Relaxed point defects in Ba2Cu2Se2SO4 (C2)

Each is one defect in a periodic cell, named by the atoms that it adds and removes. Nearby atoms may have rearranged, and its site needn't be the most stable one. Unless it was free, the lattice is the bulk crystal's, which may come from another functional.

Ba in place of one Se atom (Ba11Cu10O20S5Se9, charge -1, atomic moments summing to 0.5 μB), loosely relaxed in r2SCAN:
55
Lattice="-0.2794 8.5263 4.265 -0.5588 -4.2631 8.5301 11.0157 2.1316 0.0692" pbc="T T T"
O 0.978 0.807 0.838
Cu 5.189 1.574 1.207
Ba 8.195 3.524 1.276
Cu 4.874 3.644 2.681
Ba 2.383 5.975 3.086
O 9.949 3.045 3.35
Se 6.726 5.679 3.342
O 0.665 -0.804 3.355
Ba 2.889 0.892 3.392
Se 6.635 1.201 3.373
O 0.724 3.499 3.539
O 9.986 7.283 3.476
S -0.233 0.05 4.151
S -0.225 4.311 4.316
O 0.634 0.916 4.986
O 9.868 1.408 5.07
Se 3.933 3.527 5.076
O 9.866 9.9 5.144
O 0.591 5.216 5.159
O 9.892 5.629 5.2
Se 3.935 7.676 5.238
Se 4.147 -0.846 5.431
Ba 8.072 3.543 5.405
Cu 5.243 5.611 5.425
Cu 5.312 1.454 5.548
Ba 8.152 7.854 5.606
Ba 8.141 -0.651 5.668
Ba 2.343 -2.909 7.088
Ba 2.159 1.602 7.125
Ba 2.109 5.665 7.258
Cu 5.141 3.53 7.35
O 0.287 -0.596 7.482
Cu 5.17 7.488 7.547
O 9.517 3.212 7.565
Se 6.589 5.557 7.562
Se 6.443 1.474 7.67
O 0.351 3.541 7.685
O 9.64 -1.102 7.846
O 9.614 7.344 7.777
S 10.375 2.351 8.359
S -0.543 -4.205 8.514
S -0.541 4.341 8.535
Cu 3.981 -0.6 8.848
O 0.232 1.075 9.164
O 9.581 1.484 9.249
Se 3.589 3.646 9.387
O 0.32 5.211 9.374
O 9.593 5.661 9.45
Cu 5.113 5.58 9.612
Cu 4.567 1.452 9.827
Ba 1.386 -1.171 9.881
Ba 7.868 3.596 9.899
Cu 4.862 3.487 11.659
O 0 3.538 11.854
Se 6.155 5.557 11.878

Ba in place of one Se atom (Ba11Cu10O20S5Se9, charge -3, atomic moments summing to 0.5 μB), loosely relaxed in r2SCAN:
55
Lattice="-0.2794 8.5263 4.265 -0.5588 -4.2631 8.5301 11.0157 2.1316 0.0692" pbc="T T T"
O 0.865 0.933 0.809
Cu 4.862 2.753 1.122
Ba 8.077 3.415 1.294
Cu 4.898 4.089 3.172
Ba 2.223 6.002 3.19
O 0.696 -0.826 3.261
Ba 3.143 1.07 3.338
O 9.954 3.011 3.312
Se 6.604 1.155 3.441
Se 6.951 5.648 3.411
O 0.782 3.478 3.613
O 10.035 7.243 3.559
S -0.188 0.016 4.077
S -0.19 4.252 4.401
O 0.698 0.888 4.885
O 9.941 1.375 5.031
O 9.823 9.937 5.128
Cu 5.257 5.676 5.239
Se 4.157 -0.977 5.31
O 0.584 5.155 5.284
O 9.93 5.541 5.253
Se 3.879 7.653 5.288
Ba 8.071 3.443 5.383
Se 3.953 3.553 5.43
Ba 8.026 -0.733 5.634
Ba 8.178 7.85 5.644
Cu 5.243 1.435 5.659
Ba 1.97 1.656 7.049
Ba 2.624 -2.981 7.244
Ba 2.224 5.676 7.378
Cu 5.259 7.43 7.39
O 0.284 -0.592 7.505
Se 6.67 5.476 7.517
Cu 4.622 -0.242 7.614
O 9.47 3.141 7.561
Cu 5.153 3.413 7.613
Se 6.599 1.387 7.652
O 0.347 3.587 7.747
O 9.512 -1.081 7.818
O 9.622 7.385 7.849
S 10.332 2.3 8.384
S 10.402 -1.989 8.57
S -0.532 4.385 8.612
O 0.104 1.081 9.202
O 9.544 1.412 9.249
Cu 5.037 5.381 9.417
Se 3.586 3.399 9.535
O 0.337 5.232 9.454
O 9.593 5.687 9.502
Cu 3.846 0.849 9.593
Ba 1.493 -1.096 9.891
Ba 7.897 3.552 9.93
Cu 4.877 3.306 11.788
Se 6.168 5.442 11.769
O -0.054 3.631 11.851

Ba in place of one S atom (Ba11Cu10O20S4Se10, charge -4), loosely relaxed in r2SCAN:
55
Lattice="-0.2794 8.5263 4.265 -0.5588 -4.2631 8.5301 11.0157 2.1316 0.0692" pbc="T T T"
O 1.345 1.154 0.819
Cu 5.38 1.386 1.106
Ba 8.544 3.533 1.291
O 9.125 1.205 1.601
Cu 5.569 3.561 2.672
Ba 2.232 1.552 2.863
Ba 2.641 5.508 2.925
Cu 5.023 -0.151 3.234
O 0.595 -0.766 3.352
Se 6.519 5.659 3.369
Se 6.589 1.605 3.522
O 10.03 3.213 3.545
O 0.584 3.6 3.484
O 9.785 7.337 3.561
Ba 10.65 10.003 4.131
S -0.253 0.05 4.228
S 10.689 6.497 4.393
O 0.652 0.789 5.145
O 9.799 1.397 5.07
Se 3.771 -0.775 5.202
O 0.484 5.282 5.161
O 9.838 5.648 5.224
Se 3.631 3.498 5.365
Se 3.972 7.653 5.371
Ba 8.094 -0.648 5.531
Cu 5.085 1.463 5.467
Ba 8.169 3.6 5.622
Cu 5.113 5.432 5.564
Ba 7.799 7.738 5.747
Ba 1.983 -2.882 7.252
Cu 5.081 -0.669 7.267
Ba 2.043 1.392 7.259
Ba 2.053 5.701 7.318
Cu 5.065 3.397 7.377
O 8.963 -0.905 7.616
O 0.215 -0.741 7.604
Se 6.467 1.386 7.554
Se 6.395 5.487 7.712
O 9.486 6.992 7.737
O 9.57 3.115 7.826
O 0.385 3.415 7.774
S 10.445 2.182 8.606
S 10.435 6.323 8.64
Se 3.575 -0.76 9.282
O 0.368 0.862 9.344
O 0.171 5.239 9.289
Se 3.586 3.446 9.361
Cu 4.956 1.35 9.51
O 9.565 1.446 9.512
O 9.653 5.508 9.587
Cu 4.882 5.679 9.697
Ba 7.754 3.511 9.877
O 1.218 3.3 11.37
Cu 4.698 3.628 11.546
Se 6.046 5.614 11.859

Ba in place of one S atom (Ba11Cu10O20S4Se10, charge -3, atomic moments summing to 0.8 μB), loosely relaxed in r2SCAN:
55
Lattice="-0.2794 8.5263 4.265 -0.5588 -4.2631 8.5301 11.0157 2.1316 0.0692" pbc="T T T"
O 1.411 1.071 0.773
Cu 5.389 1.384 1.107
Ba 8.603 3.506 1.254
O 9.293 1.171 1.454
Cu 5.591 3.546 2.671
Ba 2.237 1.497 2.858
Ba 2.644 5.442 2.98
Cu 5.045 -0.224 3.187
O 0.587 -0.765 3.381
Se 6.512 5.647 3.387
Se 6.613 1.552 3.477
O 9.999 3.194 3.544
O 0.601 3.554 3.461
O 9.812 7.304 3.54
Ba -0.254 7.822 3.934
S -0.266 0.057 4.246
S 10.714 6.463 4.37
O 9.786 1.406 5.094
O 0.54 5.26 5.105
Se 3.774 -0.748 5.191
O 0.632 0.812 5.154
O 9.874 5.634 5.228
Se 3.912 7.642 5.329
Cu 5.112 1.469 5.427
Se 3.677 3.491 5.423
Ba 8.108 -0.657 5.561
Ba 8.162 3.603 5.626
Cu 5.098 5.491 5.596
Ba 7.849 7.728 5.714
Ba 1.927 -2.733 7.217
Cu 5.083 -0.703 7.257
Ba 2.001 1.416 7.274
Ba 2.013 5.708 7.326
Cu 5.021 3.43 7.503
O 9.062 -0.943 7.605
O 0.207 -0.699 7.623
Se 6.403 1.392 7.597
O 9.43 6.96 7.729
O 0.378 3.447 7.782
Se 6.319 5.506 7.753
O 9.551 3.143 7.856
S 10.429 2.213 8.632
S 10.402 6.33 8.639
Se 3.564 -0.74 9.308
O 0.105 5.279 9.271
O 0.35 0.885 9.38
Cu 4.899 1.418 9.547
O 9.552 1.451 9.517
Se 3.488 3.484 9.495
O 9.646 5.506 9.597
Cu 4.837 5.649 9.769
Ba 7.751 3.498 9.905
O 1.326 3.356 11.058
Cu 4.647 3.672 11.676
Se 6.052 5.633 11.881

Cu in place of one Ba atom (Ba9Cu11O20S5Se10, charge -1), loosely relaxed in r2SCAN:
55
Lattice="-0.2794 8.5263 4.265 -0.5588 -4.2631 8.5301 11.0157 2.1316 0.0692" pbc="T T T"
O 0.84 0.89 0.849
Ba 8.357 3.572 1.323
Cu 4.71 1.586 1.765
Cu 2.384 0.271 2.064
Ba 2.307 5.551 2.983
O 0.847 -0.55 3.322
Cu 4.826 -0.163 3.414
Se 6.685 1.483 3.438
O 9.929 3.081 3.352
O 0.506 3.531 3.444
Cu 5.261 3.526 3.363
Se 6.609 5.716 3.36
O 9.816 7.384 3.569
S -0.186 0.139 4.132
S -0.281 8.509 4.282
S 10.69 6.479 4.372
O 9.974 1.304 4.921
O 0.462 1.018 5.103
O 0.557 5.203 5.141
O 9.775 5.711 5.237
O 9.832 9.855 5.197
Se 3.702 3.49 5.297
Se 3.96 7.811 5.299
Se 3.766 -0.818 5.386
Cu 5.121 1.451 5.47
Cu 5.313 5.28 5.468
Ba 8.203 -0.627 5.607
Ba 8.303 3.58 5.602
Ba 8.001 7.868 5.62
Ba 1.991 1.439 7.143
Ba 2.086 -2.849 7.331
Ba 2.071 5.74 7.28
Cu 5.072 -0.676 7.49
Cu 5.031 3.551 7.489
Se 6.457 1.442 7.593
Se 6.453 5.618 7.609
O 0.335 -0.86 7.679
O 9.644 2.969 7.741
O 0.361 3.486 7.682
O 9.63 7.295 7.737
O 9.615 -1.276 7.763
S -0.548 -0.054 8.527
S -0.533 4.298 8.512
O 0.293 0.826 9.366
O 9.549 1.294 9.423
O 0.308 5.173 9.365
O 9.593 5.626 9.429
Se 3.558 -0.593 9.466
Se 3.419 3.517 9.475
Cu 4.936 1.543 9.584
Cu 4.926 5.642 9.574
Ba 7.94 3.617 9.872
Cu 4.903 3.624 11.396
Se 6.159 5.687 11.782
O 0.067 3.435 11.988

Cu in place of one Ba atom (Ba9Cu11O20S5Se10, charge -3), loosely relaxed in r2SCAN:
55
Lattice="-0.2794 8.5263 4.265 -0.5588 -4.2631 8.5301 11.0157 2.1316 0.0692" pbc="T T T"
O 0.853 0.76 0.864
Ba 8.302 3.548 1.278
Cu 3.761 2.197 1.802
Cu 4.248 0.258 3.047
Ba 2.554 5.355 2.97
O 0.367 -0.89 3.239
Se 6.795 5.743 3.272
O 9.809 3.086 3.403
O 0.572 3.405 3.396
Se 6.697 1.381 3.476
Cu 2.202 1.624 3.478
O 9.893 7.258 3.527
Cu 4.442 2.411 4.02
S 10.709 2.191 4.16
S -0.26 4.235 4.266
S -0.269 8.456 4.265
O 0.722 0.901 4.775
O 0.646 5.086 5.073
Se 3.914 7.786 5.103
O 9.768 9.812 5.117
Se 3.803 -0.924 5.175
O 9.88 1.519 5.181
O 9.869 5.587 5.216
Cu 5.362 5.879 5.345
Ba 8.332 -0.679 5.584
Cu 5.458 0.809 5.56
Ba 8.038 3.6 5.552
Ba 8.055 7.835 5.615
Se 3.997 3.887 5.687
Ba 2.091 1.516 6.98
Ba 2.057 5.971 7.141
Cu 5.162 -1.067 7.193
Ba 2.056 -2.907 7.348
O 0.432 -0.801 7.59
Se 6.555 1.47 7.6
O 9.66 -1.283 7.738
O 9.774 3.067 7.666
O 0.504 3.547 7.66
Se 6.556 5.658 7.655
O 9.696 7.262 7.695
Cu 5.16 3.573 7.827
S -0.453 0.005 8.44
S -0.438 4.305 8.481
Se 3.783 -0.344 9.016
O 0.397 0.832 9.326
O 9.629 1.327 9.302
O 0.34 5.23 9.339
O 9.727 5.591 9.389
Se 3.387 3.555 9.576
Cu 4.951 5.534 9.594
Cu 5.031 1.725 9.669
Ba 8.04 3.595 9.837
Cu 4.857 3.613 11.625
Se 6.341 5.602 11.737
O 0.037 3.354 11.951

Cu in place of one Ba atom (Ba9Cu11O20S5Se10, charge -2, atomic moments summing to 0.7 μB), loosely relaxed in r2SCAN:
55
Lattice="-0.2794 8.5263 4.265 -0.5588 -4.2631 8.5301 11.0157 2.1316 0.0692" pbc="T T T"
O 0.858 0.77 0.847
Ba 8.386 3.585 1.295
Cu 3.97 1.653 1.687
Ba 2.43 5.456 2.97
O 0.43 -0.857 3.217
Cu 4.797 0.015 3.227
Se 6.69 5.763 3.279
O 9.904 3.148 3.424
O 0.546 3.499 3.382
Se 6.848 1.406 3.472
O 9.83 7.317 3.529
Cu 2.648 1.183 3.722
Cu 4.71 2.495 3.799
S -0.21 0.105 4.086
S 10.715 6.426 4.322
S -0.269 8.469 4.253
O 0.864 0.915 4.755
O 0.576 5.161 5.081
Se 3.951 7.869 5.117
O 9.762 9.837 5.105
Se 3.772 -0.897 5.246
O 9.984 1.576 5.19
O 9.833 5.629 5.195
Cu 5.294 5.778 5.38
Se 3.87 3.776 5.515
Ba 8.334 -0.633 5.614
Cu 5.331 0.941 5.598
Ba 8.108 3.63 5.563
Ba 8.028 7.855 5.551
Ba 2.048 1.501 7.108
Ba 2.053 5.94 7.118
Ba 1.974 -2.871 7.289
Cu 5.109 -0.908 7.351
O 0.377 -0.776 7.617
Se 6.472 1.464 7.619
O 0.437 3.55 7.612
Se 6.466 5.663 7.617
O 9.674 -1.263 7.719
O 9.691 3.063 7.683
Cu 5.069 3.6 7.727
O 9.633 7.281 7.669
S -0.493 4.317 8.44
S -0.516 0.023 8.461
Se 3.638 -0.525 9.229
O 0.323 0.877 9.33
O 9.577 1.347 9.332
O 0.302 5.239 9.287
O 9.672 5.613 9.359
Se 3.364 3.545 9.523
Cu 4.949 1.633 9.642
Cu 4.928 5.513 9.607
Ba 7.972 3.628 9.864
Cu 4.833 3.667 11.553
Se 6.276 5.696 11.707
O 0.034 3.361 11.936

Cu in place of one O atom (Ba10Cu11O19S5Se10, charge +1), loosely relaxed in r2SCAN:
55
Lattice="-0.2794 8.5263 4.265 -0.5588 -4.2631 8.5301 11.0157 2.1316 0.0692" pbc="T T T"
S -0.002 0.173 0.23
Cu 5.446 1.366 0.971
O 0.775 1.132 1.108
O 10.12 1.471 1.102
Ba 8.11 3.527 1.308
Cu -0.093 2.588 2.497
Ba 2.259 5.84 2.946
Ba 2.742 1.344 3.077
Se 6.518 1.396 3.343
Cu 5.247 3.796 3.263
O 0.675 -0.707 3.397
O 9.895 3.089 3.439
Se 6.706 5.761 3.382
O 9.953 7.344 3.523
S -0.219 0.1 4.224
S 10.659 6.166 4.16
O 0.808 4.629 4.842
O 0.621 1.015 5.028
O 9.9 1.441 5.134
O 9.711 5.618 5.178
Se 3.789 -0.781 5.268
Se 3.88 3.53 5.312
Se 3.839 7.759 5.251
Cu 5.188 1.355 5.522
Cu 5.177 5.678 5.475
Ba 8.067 3.558 5.592
Ba 8.198 7.885 5.65
Ba 8.216 -0.591 5.674
Ba 1.91 5.69 7.126
Ba 2.07 1.477 7.244
Ba 2.069 -2.758 7.299
Cu 5.032 -0.622 7.406
Cu 5.06 7.627 7.519
O 0.299 -0.776 7.647
Cu 5.019 3.721 7.566
Se 6.534 5.686 7.623
Se 6.361 1.468 7.686
O 9.557 3.015 7.757
O 0.336 3.434 7.764
O 9.674 7.298 7.813
O 9.63 -1.154 7.911
S 10.428 2.149 8.562
S -0.525 4.275 8.603
O 0.248 0.852 9.381
O 9.521 1.314 9.412
O 0.35 5.142 9.427
Se 3.568 -0.695 9.538
Se 3.474 3.58 9.511
O 9.591 5.641 9.542
Cu 4.881 5.672 9.47
Cu 4.842 1.521 9.797
Ba 7.871 3.625 9.917
Cu 4.727 3.638 11.667
Se 6.101 5.723 11.8
O 0.152 3.645 12.291

Cu in place of one O atom (Ba10Cu11O19S5Se10, charge -1), loosely relaxed in r2SCAN:
55
Lattice="-0.2794 8.5263 4.265 -0.5588 -4.2631 8.5301 11.0157 2.1316 0.0692" pbc="T T T"
S 0.004 -0.014 0.054
O 0.925 0.8 0.877
Cu 5.555 1.711 1.031
Ba 8.431 3.615 1.37
Cu 0.646 3.158 2.73
Ba 2.735 1.176 2.982
Ba 2.31 5.668 2.982
Cu 5.326 3.639 3.099
Se 6.675 5.68 3.346
O 0.639 -0.726 3.418
Se 6.52 1.422 3.377
O 9.926 3.124 3.485
O 9.642 7.399 3.639
S -0.24 0.1 4.249
S 10.475 6.327 4.351
O 0.512 4.99 5.041
O 0.614 0.955 5.095
O 9.859 1.428 5.142
Se 3.816 3.513 5.231
Se 3.991 7.747 5.152
O 9.811 9.899 5.248
Se 3.847 -0.782 5.409
O 9.535 5.747 5.403
Cu 5.14 5.566 5.498
Cu 5.161 1.412 5.573
Ba 8.099 3.588 5.6
Ba 8.179 -0.608 5.672
Ba 8.005 7.922 5.681
Ba 1.937 5.729 7.123
Ba 2.059 1.488 7.224
Ba 2.055 -2.867 7.296
Cu 5.017 3.61 7.4
Cu 5.033 -0.621 7.63
Cu 4.974 7.609 7.555
O 0.349 -0.768 7.691
Se 6.441 1.45 7.686
O 9.521 2.93 7.744
O 0.296 3.509 7.687
Se 6.46 5.66 7.678
O 9.639 -1.217 7.826
O 9.621 7.382 7.815
S -0.543 0.045 8.515
S 10.448 6.453 8.618
O 0.263 1.026 9.271
Se 3.496 3.525 9.411
O 0.322 5.155 9.396
Se 3.439 -0.685 9.501
O 9.659 1.374 9.537
O 9.542 5.658 9.453
Cu 4.871 5.593 9.629
Cu 4.852 1.385 9.738
Ba 7.893 3.619 9.926
Cu 4.776 3.595 11.522
Se 6.143 5.707 11.851
O -0.016 3.403 11.977

Cu in place of one Se atom (Ba10Cu11O20S5Se9, charge +1), relaxed in r2SCAN:
55
Lattice="-0.2794 8.5263 4.265 -0.5588 -4.2631 8.5301 11.0157 2.1316 0.0692" pbc="T T T"
O 0.839 0.883 0.831
Cu 5.419 1.395 1.209
Ba 8.401 3.595 1.379
Ba 2.277 1.453 2.978
Ba 2.281 5.746 2.996
Cu 5.319 3.528 3.167
O 0.588 -0.783 3.42
Se 6.586 1.405 3.381
O 0.598 3.47 3.433
Se 6.577 5.681 3.388
O 9.849 3.018 3.501
O 9.856 7.268 3.492
S 10.71 2.147 4.334
S 10.711 6.4 4.336
O 0.543 0.896 5.101
O 0.535 5.155 5.105
Se 3.769 -0.709 5.229
O 9.822 1.344 5.183
Se 3.764 3.575 5.209
O 9.814 5.602 5.179
Se 3.772 7.834 5.219
O 9.823 9.87 5.184
Cu 5.135 1.475 5.454
Cu 5.122 5.679 5.497
Ba 8.164 -0.657 5.644
Ba 8.158 7.863 5.636
Ba 8.168 3.599 5.657
Ba 1.992 -2.823 7.214
Ba 1.992 1.472 7.202
Ba 1.98 5.739 7.221
Cu 5.08 -0.68 7.284
Cu 5.011 3.603 7.39
Cu 5.017 7.727 7.369
O 0.364 -0.817 7.707
Se 6.305 1.431 7.673
O 0.308 3.469 7.678
Se 6.384 5.671 7.652
O 9.576 -1.242 7.77
O 9.636 2.997 7.784
O 9.576 7.277 7.764
S 10.434 -2.121 8.601
S -0.534 -0.019 8.552
S 10.434 6.399 8.595
Cu 3.913 -0.684 9.445
O 0.337 0.845 9.387
O 0.27 5.146 9.361
O 9.544 5.595 9.438
O 9.583 1.317 9.461
Se 3.473 3.554 9.459
Cu 4.865 5.684 9.668
Cu 4.864 1.532 9.759
Ba 7.886 3.582 9.893
Cu 4.74 3.602 11.629
O 0.022 3.471 11.944
Se 6.012 5.702 11.93

Cu in place of one Se atom (Ba10Cu11O20S5Se9, charge -1), loosely relaxed in r2SCAN:
55
Lattice="-0.2794 8.5263 4.265 -0.5588 -4.2631 8.5301 11.0157 2.1316 0.0692" pbc="T T T"
O 0.878 0.867 0.818
Ba 8.278 3.534 1.302
Cu 5.151 1.385 1.568
Ba 2.507 5.678 2.947
Ba 2.239 1.412 2.982
Cu 5.057 3.167 3.235
Se 6.511 5.601 3.326
O 0.568 -0.844 3.414
O 9.84 2.966 3.428
O 0.645 3.494 3.424
Se 6.83 1.282 3.452
O 9.9 7.291 3.49
S 10.674 2.098 4.294
S -0.235 4.316 4.258
O 0.483 0.87 5.064
O 0.628 5.196 5.072
Se 3.819 -0.676 5.154
O 9.79 1.319 5.159
O 9.908 5.648 5.201
Se 3.807 7.758 5.248
O 9.872 9.84 5.162
Se 3.778 3.545 5.332
Cu 5.226 1.519 5.374
Cu 5.189 5.677 5.463
Ba 8.2 3.644 5.611
Ba 8.13 7.851 5.592
Ba 8.11 -0.719 5.666
Ba 1.886 1.507 7.174
Ba 2.194 -2.769 7.323
Ba 2.055 5.74 7.266
Cu 4.692 -0.14 7.352
Cu 5.054 7.802 7.413
Se 6.618 1.556 7.503
Cu 5.069 3.58 7.478
Se 6.461 5.674 7.608
O 0.366 -0.865 7.729
O 0.339 3.538 7.725
O 9.604 -1.265 7.764
O 9.725 3.023 7.799
O 9.592 7.308 7.805
S -0.512 -0.045 8.575
S 10.452 6.449 8.652
Cu 4.597 1.535 9.043
O 0.366 0.778 9.445
O 9.556 1.308 9.449
O 0.277 5.19 9.429
Cu 3.867 -0.677 9.518
Se 3.51 3.65 9.514
O 9.573 5.604 9.469
Cu 4.926 5.745 9.612
Ba 7.855 3.583 9.907
Cu 4.801 3.525 11.711
O 0.083 3.46 11.932
Se 5.972 5.678 11.894
S -0.815 4.255 12.775

Cu in place of one Se atom (Ba10Cu11O20S5Se9, charge -2, atomic moments summing to 0.5 μB), relaxed in r2SCAN:
55
Lattice="-0.2794 8.5263 4.265 -0.5588 -4.2631 8.5301 11.0157 2.1316 0.0692" pbc="T T T"
O 0.883 0.886 0.82
Ba 8.163 3.514 1.279
Cu 5.102 1.439 1.586
Ba 2.27 1.453 2.965
Ba 2.492 5.703 2.95
Cu 4.978 3.292 3.234
O 0.564 -0.832 3.382
Se 6.801 1.283 3.436
O 9.83 2.977 3.409
O 0.669 3.501 3.445
Se 6.671 5.61 3.426
O 9.922 7.288 3.501
S 10.671 2.109 4.265
S -0.22 4.315 4.277
O 0.485 0.872 5.04
Se 3.824 -0.678 5.111
O 9.791 1.322 5.13
O 0.629 5.202 5.098
O 9.927 5.639 5.213
Se 3.823 7.729 5.237
O 9.854 9.879 5.168
Cu 5.196 1.498 5.367
Se 3.78 3.542 5.386
Cu 5.193 5.666 5.449
Ba 8.19 3.624 5.605
Ba 8.14 7.85 5.588
Ba 8.106 -0.715 5.654
Ba 1.89 1.491 7.174
Ba 2.251 -2.769 7.342
Ba 2.08 5.741 7.277
Cu 4.621 -0.202 7.357
Cu 5.074 7.785 7.383
Se 6.555 1.522 7.514
Cu 5.045 3.619 7.539
Se 6.486 5.667 7.61
O 0.368 -0.879 7.722
O 0.361 3.538 7.74
O 9.591 -1.22 7.78
O 9.719 2.997 7.78
O 9.602 7.299 7.8
S -0.55 -4.236 8.515
S -0.52 -0.068 8.565
S -0.552 4.32 8.586
Cu 4.495 1.518 9.062
O 0.343 0.767 9.436
O 9.552 1.28 9.436
O 0.277 5.202 9.43
Cu 3.801 -0.679 9.508
O 9.585 5.603 9.469
Se 3.528 3.686 9.559
Cu 4.937 5.773 9.611
Ba 7.871 3.536 9.888
Cu 4.865 3.463 11.754
Se 6.151 5.579 11.783
O 0.051 3.487 11.929

Cu in place of one S atom (Ba10Cu11O20S4Se10, charge -3), loosely relaxed in r2SCAN:
55
Lattice="-0.2794 8.5263 4.265 -0.5588 -4.2631 8.5301 11.0157 2.1316 0.0692" pbc="T T T"
Cu 5.367 1.484 0.917
O 0.95 1.304 1.161
Ba 9.406 3.583 1.302
Cu 5.751 3.474 2.52
Ba 2.336 1.467 2.985
Ba 2.461 5.575 2.984
Se 6.571 5.633 3.303
Se 6.579 1.384 3.416
O 0.503 3.479 3.415
O 0.574 -0.821 3.518
O 9.822 7.345 3.525
O 9.835 2.975 3.755
Cu 10.519 9.802 4.024
S 10.66 6.43 4.343
S -0.257 -0.036 4.428
O 0.532 5.133 5.113
O 0.642 0.845 5.201
O 9.74 5.626 5.155
Se 3.718 -0.776 5.272
Se 3.846 7.802 5.302
O 9.292 9.644 5.277
O 9.922 1.271 5.373
Se 3.871 3.539 5.41
Cu 5.113 5.682 5.432
Cu 5.177 1.315 5.495
Ba 8.218 -0.751 5.64
Ba 7.985 3.573 5.567
Ba 7.879 7.786 5.618
Ba 2.131 1.48 7.232
Ba 2.012 5.731 7.253
Cu 5.04 -0.706 7.373
Ba 1.382 -2.927 7.469
O 9.636 -1.48 7.487
O 0.319 3.489 7.52
Cu 4.954 7.743 7.548
Se 6.52 1.342 7.63
Cu 5.025 3.376 7.627
O 9.527 7.238 7.632
O 0.256 -0.548 7.659
O 9.578 3.292 7.69
Se 6.305 5.599 7.685
S 10.41 6.372 8.449
S -0.554 0.343 8.48
O 0.367 1.2 9.248
O 0.226 5.131 9.213
Se 3.459 -0.714 9.347
O 9.538 5.539 9.276
Cu 4.93 1.366 9.517
O 9.578 1.767 9.477
Se 3.463 3.486 9.532
Cu 4.731 5.654 9.791
Ba 7.755 3.635 9.914
O 0.476 3.178 11.645
Cu 4.565 3.767 11.717
Se 6.115 5.691 11.832

O in place of one Ba atom (Ba9Cu10O21S5Se10, charge -2), loosely relaxed in r2SCAN:
55
Lattice="-0.2794 8.5263 4.265 -0.5588 -4.2631 8.5301 11.0157 2.1316 0.0692" pbc="T T T"
O 0.636 0.835 0.776
Cu 5.454 1.687 1.223
Ba 8.45 3.656 1.38
Ba 2.238 5.584 3.034
Cu 5.282 3.606 3.186
Se 6.696 5.711 3.349
O 0.454 -0.724 3.383
Se 6.7 1.512 3.388
Cu 4.864 -0.043 3.512
O 9.76 3.115 3.522
O 0.508 3.434 3.52
O 9.782 7.242 3.585
S 10.643 2.219 4.316
S 10.664 6.376 4.422
O 2.674 7.479 4.833
O 0.443 0.91 5.136
O 9.716 1.397 5.143
O 9.64 9.832 5.122
O 0.493 5.154 5.163
Se 3.86 3.609 5.312
O 9.763 5.619 5.312
Se 3.772 -0.787 5.469
Cu 5.3 5.584 5.522
Se 4.328 7.854 5.494
Ba 8.097 -0.628 5.585
Cu 5.096 1.443 5.556
Ba 8.112 3.59 5.66
Ba 8.072 7.838 5.671
Ba 1.946 1.544 7.088
Ba 1.995 6.099 7.14
Ba 2.048 -3 7.55
Cu 4.982 -0.604 7.64
Cu 4.94 3.718 7.575
O 9.406 -1.29 7.698
O 0.369 -0.833 7.697
Se 6.42 1.462 7.655
O 9.674 3.015 7.72
O 0.432 3.649 7.701
Se 6.519 5.63 7.714
O 9.661 7.412 7.785
S -0.516 -0.001 8.508
S -0.487 4.415 8.551
O 0.316 0.893 9.347
O 9.579 1.367 9.425
O 0.324 5.271 9.438
O 9.632 5.682 9.401
Se 3.361 3.524 9.506
Se 3.452 -0.636 9.561
Cu 4.847 5.616 9.568
Cu 4.845 1.472 9.654
Ba 8.038 3.67 9.908
Cu 5.004 3.563 11.259
O -0.182 3.392 11.871
Se 6.077 5.68 11.871
S 9.997 6.357 12.803

O in place of one Ba atom (Ba9Cu10O21S5Se10, charge -3, atomic moments summing to 0.8 μB), loosely relaxed in r2SCAN:
55
Lattice="-0.2794 8.5263 4.265 -0.5588 -4.2631 8.5301 11.0157 2.1316 0.0692" pbc="T T T"
O 0.593 0.797 0.744
Cu 5.449 1.729 1.377
Ba 8.431 3.667 1.393
Ba 2.225 5.525 3.034
Cu 5.26 3.654 3.22
Se 6.725 5.704 3.331
O 0.497 -0.673 3.405
Cu 4.986 -0.045 3.5
Se 6.765 1.605 3.474
O 9.787 3.144 3.537
O 0.444 3.432 3.529
O 9.719 7.243 3.607
S 10.669 2.253 4.335
S 10.616 6.386 4.436
O 2.471 7.374 4.687
O 9.75 1.41 5.147
O 9.557 9.848 5.123
O 0.453 0.945 5.172
O 0.449 5.161 5.163
Se 3.829 3.573 5.311
O 9.721 5.637 5.339
Se 3.816 -0.791 5.409
Cu 5.297 5.497 5.499
Se 4.591 7.879 5.462
Ba 8.105 -0.635 5.554
Cu 5.107 1.427 5.558
Ba 8.127 3.601 5.686
Ba 7.976 7.851 5.682
Ba 2.061 6.223 6.984
Ba 1.982 1.523 7.127
Ba 2.108 -3.136 7.636
Cu 5.032 -0.617 7.606
Cu 4.932 3.722 7.572
O 9.325 -1.25 7.713
O 0.375 -0.86 7.72
Se 6.44 1.469 7.68
O 9.667 2.981 7.717
O 0.461 3.666 7.673
Se 6.527 5.604 7.727
O 9.703 7.454 7.757
S -0.515 -0.02 8.513
S -0.459 4.436 8.518
O 0.308 0.902 9.332
O 9.629 5.693 9.329
O 9.585 1.365 9.45
O 0.332 5.259 9.447
Se 3.494 -0.646 9.531
Se 3.389 3.497 9.512
Cu 4.851 5.546 9.599
Cu 4.853 1.474 9.674
Ba 8.046 3.694 9.922
Cu 4.961 3.554 11.367
O -0.346 3.372 11.805
Se 6.107 5.716 11.81
S 9.911 6.352 12.778
